Relaxed structures: LaSe2

In LaSe2, every Se atom was replaced by S or Te. Each began in the structure of LaSe2, and the atoms and the lattice relaxed within its symmetry.

LaSe2 (Pma2), relaxed in mBEEF (VASP):
{"group": "Pma2", "cell": {"a": 8.534, "b": 4.286, "c": 8.646}, "sites": [["La", "2a", 0, 0, 0.9995], ["La", "2c", 0.25, 0.4564, 0.4463], ["Se", "2a", 0, 0, 0.3568], ["Se", "2b", 0, 0.5, 0.7289], ["Se", "2c", 0.25, 0.487, 0.0911], ["Se", "2c", 0.25, 0.8717, 0.7236]]}

LaS2 (Pma2), unstable to distortion according to a learned potential, relaxed in r2SCAN (VASP):
{"group": "Pma2", "cell": {"a": 8.103, "b": 4.115, "c": 8.304}, "sites": [["La", "2a", 0, 0, 0.9985], ["La", "2c", 0.25, 0.4548, 0.4449], ["S", "2a", 0, 0, 0.3575], ["S", "2b", 0, 0.5, 0.7295], ["S", "2c", 0.25, 0.487, 0.09], ["S", "2c", 0.25, 0.848, 0.7259]]}

LaS2 (Pma2), unstable to distortion according to a learned potential, relaxed in PBEsol (VASP):
{"group": "Pma2", "cell": {"a": 7.983, "b": 4.052, "c": 8.175}, "sites": [["La", "2a", 0, 0, 0.9987], ["La", "2c", 0.25, 0.4588, 0.4455], ["S", "2a", 0, 0, 0.3584], ["S", "2b", 0, 0.5, 0.7288], ["S", "2c", 0.25, 0.489, 0.0886], ["S", "2c", 0.25, 0.8592, 0.7263]]}

LaS2 (Pma2), unstable to distortion according to a learned potential, relaxed in mBEEF (VASP):
{"group": "Pma2", "cell": {"a": 8.122, "b": 4.13, "c": 8.303}, "sites": [["La", "2a", 0, 0, 0.9985], ["La", "2c", 0.25, 0.4494, 0.4438], ["S", "2a", 0, 0, 0.3567], ["S", "2b", 0, 0.5, 0.7308], ["S", "2c", 0.25, 0.4836, 0.0909], ["S", "2c", 0.25, 0.8339, 0.7256]]}

LaTe2 (Pmmn), unstable to distortion according to a learned potential, relaxed in r2SCAN (VASP):
{"group": "Pmmn", "origin": 2, "cell": {"a": 4.563, "b": 4.584, "c": 9.277}, "sites": [["La", "2a", 0.25, 0.25, 0.2732], ["Te", "2a", 0.25, 0.25, 0.633], ["Te", "2b", 0.25, 0.75, 0.0002]]}

LaTe2 (Pmmn), unstable to distortion according to a learned potential, relaxed in PBEsol (VASP):
{"group": "Pmmn", "origin": 2, "cell": {"a": 4.484, "b": 4.507, "c": 9.109}, "sites": [["La", "2a", 0.25, 0.25, 0.2733], ["Te", "2a", 0.25, 0.25, 0.6347], ["Te", "2b", 0.25, 0.75, 0.0002]]}

LaTe2 (Pmmn), unstable to distortion according to a learned potential, relaxed in mBEEF (VASP):
{"group": "Pmmn", "origin": 2, "cell": {"a": 4.534, "b": 4.553, "c": 9.284}, "sites": [["La", "2a", 0.25, 0.25, 0.2727], ["Te", "2a", 0.25, 0.25, 0.6318], ["Te", "2b", 0.25, 0.75, 0.0002]]}

LaTe2 (Pmmn), held on the lattice of LaSe2, relaxed in r2SCAN (VASP):
{"group": "Pmmn", "origin": 2, "cell": {"a": 4.257, "b": 4.275, "c": 8.646}, "sites": [["La", "2a", 0.25, 0.25, 0.2251], ["Te", "2a", 0.25, 0.25, 0.8649], ["Te", "2b", 0.25, 0.75, 0.4998]]}

LaTe2 (started in Pmmn), held on the lattice of LaSe2, relaxed in PBEsol (VASP):
{"group": "Pma2", "cell": {"a": 8.383, "b": 4.201, "c": 8.518}, "sites": [["La", "2a", 0, 0, 0.0009], ["La", "2c", 0.25, 0.5, 0.4479], ["Te", "2a", 0, 0, 0.3612], ["Te", "2b", 0, 0.5, 0.7245], ["Te", "2c", 0.25, 0.5, 0.0876], ["Te", "2c", 0.25, 0.9999, 0.7242]]}
